Relaxed structures: Ba2ReH7

In Ba2ReH7, every Re atom was replaced by Mn or Tc. Each began in the structure of Ba2ReH7, and the atoms and the lattice relaxed within its symmetry.

Ba2ReH7 (Cm), relaxed in PBEsol (our DFT code):
{"group": "Cm", "cell": {"a": 7.958, "b": 8.645, "c": 5.67, "beta": 134.49}, "sites": [["Ba", "4b", 0.0015, 0.2495, 0.0004], ["H", "2a", 0.2087, 0, 0.2906], ["H", "2a", 0.2186, 0.5, 0.4956], ["H", "2a", 0.2588, 0.5, 0.9223], ["H", "2a", 0.3293, 0, 0.0752], ["H", "2a", 0.4337, 0, 0.7285], ["H", "4b", 0.4984, 0.2065, 0.5008], ["Re", "2a", 0.4976, 0, 0.501]]}

Ba2ReH7 (Cm), relaxed in WC (GPAW):
{"group": "Cm", "cell": {"a": 7.974, "b": 8.653, "c": 5.679, "beta": 134.52}, "sites": [["Ba", "4b", 0.001, 0.2495, 0.0005], ["H", "2a", 0.2091, 0, 0.29], ["H", "2a", 0.2185, 0.5, 0.496], ["H", "2a", 0.2586, 0.5, 0.9218], ["H", "2a", 0.3302, 0, 0.0761], ["H", "2a", 0.4336, 0, 0.7279], ["H", "4b", 0.4985, 0.2063, 0.5008], ["Re", "2a", 0.4977, 0, 0.501]]}

Ba2ReH7 (Cm), relaxed in MS-B86bl (VASP):
{"group": "Cm", "cell": {"a": 8.161, "b": 8.74, "c": 5.797, "beta": 134.68}, "sites": [["Ba", "4b", 0.0001, 0.2496, 0.9995], ["H", "2a", 0.0602, 0.5, 0.2686], ["H", "2a", 0.1646, 0.5, 0.9156], ["H", "2a", 0.2438, 0, 0.0871], ["H", "2a", 0.2879, 0, 0.5049], ["H", "2a", 0.2881, 0.5, 0.7122], ["H", "4b", 0.0028, 0.295, 0.499], ["Re", "2a", 0.0031, 0.5, 0.4989]]}

Ba2ReH7 (Cm), relaxed in HSE06 (our DFT code):
{"group": "Cm", "cell": {"a": 8.093, "b": 8.668, "c": 5.753, "beta": 134.64}, "sites": [["Ba", "4b", 0.4998, 0.2505, 0.9995], ["H", "2a", 0.0617, 0.5, 0.2701], ["H", "2a", 0.1665, 0.5, 0.9182], ["H", "2a", 0.2432, 0, 0.0845], ["H", "2a", 0.2858, 0, 0.5047], ["H", "2a", 0.2883, 0.5, 0.711], ["H", "4b", 0.0026, 0.2936, 0.499], ["Re", "2a", 0.003, 0.5, 0.499]]}

Ba2ReH7 (Cm), relaxed in HISS+SOC (our DFT code):
{"group": "Cm", "cell": {"a": 8.08, "b": 8.63, "c": 5.742, "beta": 134.65}, "sites": [["Ba", "4b", 0.4997, 0.2504, 0.0005], ["H", "2a", 0.2113, 0, 0.2878], ["H", "2a", 0.214, 0.5, 0.495], ["H", "2a", 0.2575, 0.5, 0.9153], ["H", "2a", 0.3342, 0, 0.0818], ["H", "2a", 0.4393, 0, 0.7315], ["H", "4b", 0.4971, 0.2074, 0.501], ["Re", "2a", 0.4969, 0, 0.5011]]}

Ba2ReH7 (Cm), relaxed in vdW-DF-cx (SIESTA):
{"group": "Cm", "cell": {"a": 8.004, "b": 8.656, "c": 5.698, "beta": 134.52}, "sites": [["Ba", "4b", 0.4987, 0.2505, 0.9996], ["H", "2a", 0.067, 0.5, 0.2728], ["H", "2a", 0.1727, 0.5, 0.9271], ["H", "2a", 0.2412, 0, 0.0753], ["H", "2a", 0.2798, 0, 0.5041], ["H", "2a", 0.2906, 0.5, 0.7083], ["H", "4b", 0.0012, 0.2917, 0.4993], ["Re", "2a", 0.0022, 0.5, 0.4991]]}

Ba2MnH7 (Cm), relaxed in WC (GPAW):
{"group": "Cm", "cell": {"a": 7.748, "b": 8.346, "c": 5.536, "beta": 134.32}, "sites": [["Ba", "4b", 0.0041, 0.2496, 0.0006], ["H", "2a", 0.2109, 0.5, 0.4981], ["H", "2a", 0.2287, 0, 0.3127], ["H", "2a", 0.2406, 0.5, 0.9048], ["H", "2a", 0.3322, 0, 0.0947], ["H", "2a", 0.4271, 0, 0.7013], ["H", "4b", 0.0004, 0.2998, 0.5008], ["Mn", "2a", 0.4981, 0, 0.5011]]}

Ba2MnH7 (Cm), relaxed in r2SCAN (our DFT code):
{"group": "Cm", "cell": {"a": 7.859, "b": 8.383, "c": 5.606, "beta": 134.4}, "sites": [["Ba", "4b", 0.0035, 0.2494, 0], ["H", "2a", 0.2082, 0.5, 0.4963], ["H", "2a", 0.2309, 0, 0.3142], ["H", "2a", 0.24, 0.5, 0.9013], ["H", "2a", 0.3321, 0, 0.0961], ["H", "2a", 0.4327, 0, 0.7052], ["H", "4b", 0.4993, 0.2024, 0.5006], ["Mn", "2a", 0.4972, 0, 0.501]]}

Ba2MnH7 (Cm), relaxed in MS-B86bl (VASP):
{"group": "Cm", "cell": {"a": 7.946, "b": 8.46, "c": 5.649, "beta": 134.6}, "sites": [["Ba", "4b", 0.4983, 0.2506, 0.9998], ["H", "2a", 0.0629, 0.5, 0.2885], ["H", "2a", 0.1654, 0.5, 0.9038], ["H", "2a", 0.2572, 0, 0.0991], ["H", "2a", 0.2709, 0.5, 0.6919], ["H", "2a", 0.2931, 0, 0.5042], ["H", "4b", 0.0025, 0.297, 0.4992], ["Mn", "2a", 0.0021, 0.5, 0.4991]]}

Ba2MnH7 (Cm), relaxed in HSE06 (our DFT code):
{"group": "Cm", "cell": {"a": 7.846, "b": 8.326, "c": 5.6, "beta": 134.42}, "sites": [["Ba", "4b", 0.4963, 0.2504, 0.9995], ["H", "2a", 0.0701, 0.5, 0.2977], ["H", "2a", 0.1681, 0.5, 0.9056], ["H", "2a", 0.2591, 0, 0.0954], ["H", "2a", 0.2696, 0.5, 0.6876], ["H", "2a", 0.2893, 0, 0.502], ["H", "4b", 0.0009, 0.2944, 0.4992], ["Mn", "2a", 0.0027, 0.5, 0.4988]]}

Ba2MnH7 (Cm), relaxed in HISS+SOC (our DFT code):
{"group": "Cm", "cell": {"a": 7.819, "b": 8.288, "c": 5.585, "beta": 134.4}, "sites": [["Ba", "4b", 0.4962, 0.2503, 0.9992], ["H", "2a", 0.0727, 0.5, 0.3007], ["H", "2a", 0.1685, 0.5, 0.9074], ["H", "2a", 0.2583, 0, 0.0923], ["H", "2a", 0.2697, 0.5, 0.6886], ["H", "2a", 0.2869, 0, 0.5009], ["H", "4b", 0.0009, 0.2918, 0.4988], ["Mn", "2a", 0.0029, 0.5, 0.4987]]}

Ba2TcH7 (Cm), relaxed in r2SCAN (our DFT code):
{"group": "Cm", "cell": {"a": 8.071, "b": 8.638, "c": 5.745, "beta": 134.48}, "sites": [["Ba", "4b", 0.4984, 0.2509, 0.0005], ["H", "2a", 0.0625, 0.5, 0.2756], ["H", "2a", 0.1742, 0.5, 0.9216], ["H", "2a", 0.2466, 0, 0.0846], ["H", "2a", 0.2823, 0.5, 0.6956], ["H", "2a", 0.2852, 0, 0.5073], ["H", "4b", 0.0016, 0.2922, 0.4997], ["Tc", "2a", 0.0026, 0.5, 0.4994]]}

Ba2TcH7 (Cm), relaxed in MS-B86bl (VASP):
{"group": "Cm", "cell": {"a": 8.147, "b": 8.677, "c": 5.787, "beta": 134.58}, "sites": [["Ba", "4b", 0.4993, 0.251, 0.0007], ["H", "2a", 0.0574, 0.5, 0.2694], ["H", "2a", 0.1721, 0.5, 0.9192], ["H", "2a", 0.2455, 0, 0.0887], ["H", "2a", 0.2827, 0.5, 0.697], ["H", "2a", 0.289, 0, 0.5096], ["H", "4b", 0.0025, 0.2923, 0.4998], ["Tc", "2a", 0.0029, 0.5, 0.4995]]}

Ba2TcH7 (Cm), relaxed in HSE06 (our DFT code):
{"group": "Cm", "cell": {"a": 8.061, "b": 8.603, "c": 5.737, "beta": 134.53}, "sites": [["Ba", "4b", 0.4987, 0.2509, 0.0004], ["H", "2a", 0.062, 0.5, 0.275], ["H", "2a", 0.1735, 0.5, 0.9212], ["H", "2a", 0.246, 0, 0.085], ["H", "2a", 0.2827, 0.5, 0.6966], ["H", "2a", 0.2855, 0, 0.5073], ["H", "4b", 0.0019, 0.2916, 0.4996], ["Tc", "2a", 0.0026, 0.5, 0.4994]]}

Ba2TcH7 (Cm), relaxed in HISS+SOC (our DFT code):
{"group": "Cm", "cell": {"a": 8.046, "b": 8.564, "c": 5.724, "beta": 134.54}, "sites": [["Ba", "4b", 0.4992, 0.2509, 0.0005], ["H", "2a", 0.0604, 0.5, 0.2728], ["H", "2a", 0.174, 0.5, 0.9225], ["H", "2a", 0.2449, 0, 0.0846], ["H", "2a", 0.2831, 0.5, 0.697], ["H", "2a", 0.2854, 0, 0.5081], ["H", "4b", 0.0022, 0.2902, 0.4996], ["Tc", "2a", 0.0028, 0.5, 0.4994]]}

Ba2TcH7 (Cm), relaxed in vdW-DF-cx (SIESTA):
{"group": "Cm", "cell": {"a": 7.958, "b": 8.581, "c": 5.684, "beta": 134.43}, "sites": [["Ba", "4b", 0.0037, 0.25, 0.0014], ["H", "2a", 0.2131, 0, 0.2954], ["H", "2a", 0.2258, 0.5, 0.5014], ["H", "2a", 0.2543, 0.5, 0.9301], ["H", "2a", 0.3255, 0, 0.0728], ["H", "2a", 0.42, 0, 0.7086], ["H", "4b", 0.0007, 0.2896, 0.5015], ["Tc", "2a", 0.499, 0, 0.5015]]}

Ba2MnH7 (Cm), held on the lattice of Ba2ReH7, relaxed in PBEsol (our DFT code):
{"group": "Cm", "cell": {"a": 7.958, "b": 8.645, "c": 5.67, "beta": 134.49}, "sites": [["Ba", "4b", 0.4982, 0.2505, 0.9997], ["H", "2a", 0.0611, 0.5, 0.2863], ["H", "2a", 0.1594, 0.5, 0.895], ["H", "2a", 0.2595, 0, 0.1075], ["H", "2a", 0.2713, 0.5, 0.6947], ["H", "2a", 0.2977, 0, 0.5044], ["H", "4b", 0.0023, 0.3053, 0.4991], ["Mn", "2a", 0.0033, 0.5, 0.4989]]}

Ba2MnH7 (Cm), held on the lattice of Ba2ReH7, relaxed in r2SCAN (our DFT code):
{"group": "Cm", "cell": {"a": 8.096, "b": 8.696, "c": 5.758, "beta": 134.58}, "sites": [["Ba", "4b", 0.0011, 0.2495, 0.0003], ["H", "2a", 0.2001, 0.5, 0.4953], ["H", "2a", 0.2314, 0, 0.3056], ["H", "2a", 0.239, 0.5, 0.8891], ["H", "2a", 0.342, 0, 0.108], ["H", "2a", 0.4418, 0, 0.7139], ["H", "4b", 0.4971, 0.1971, 0.501], ["Mn", "2a", 0.4962, 0, 0.5012]]}

Ba2MnH7 (Cm), held on the lattice of Ba2ReH7, relaxed in MS-B86bl (VASP):
{"group": "Cm", "cell": {"a": 8.16, "b": 8.741, "c": 5.798, "beta": 134.68}, "sites": [["Ba", "4b", 0.0007, 0.2496, 0.0009], ["H", "2a", 0.1989, 0.5, 0.4945], ["H", "2a", 0.2285, 0, 0.3013], ["H", "2a", 0.2412, 0.5, 0.8878], ["H", "2a", 0.3436, 0, 0.1076], ["H", "2a", 0.4445, 0, 0.719], ["H", "4b", 0.4966, 0.1987, 0.5015], ["Mn", "2a", 0.4955, 0, 0.5004]]}

Ba2MnH7 (Cm), held on the lattice of Ba2ReH7, relaxed in HSE06 (our DFT code):
{"group": "Cm", "cell": {"a": 8.089, "b": 8.668, "c": 5.753, "beta": 134.61}, "sites": [["Ba", "4b", 0.4994, 0.2505, 0.9996], ["H", "2a", 0.059, 0.5, 0.2861], ["H", "2a", 0.1577, 0.5, 0.8937], ["H", "2a", 0.2596, 0, 0.1087], ["H", "2a", 0.2697, 0.5, 0.6962], ["H", "2a", 0.2983, 0, 0.504], ["H", "4b", 0.0032, 0.3, 0.499], ["Mn", "2a", 0.0038, 0.5, 0.4988]]}

Ba2MnH7 (Cm), held on the lattice of Ba2ReH7, relaxed in HISS+SOC (our DFT code):
{"group": "Cm", "cell": {"a": 8.081, "b": 8.631, "c": 5.742, "beta": 134.66}, "sites": [["Ba", "4b", 0.0001, 0.2496, 0.0007], ["H", "2a", 0.203, 0.5, 0.4963], ["H", "2a", 0.23, 0, 0.3025], ["H", "2a", 0.2417, 0.5, 0.8935], ["H", "2a", 0.3418, 0, 0.1044], ["H", "2a", 0.4409, 0, 0.7138], ["H", "4b", 0.4966, 0.2029, 0.5012], ["Mn", "2a", 0.496, 0, 0.5013]]}
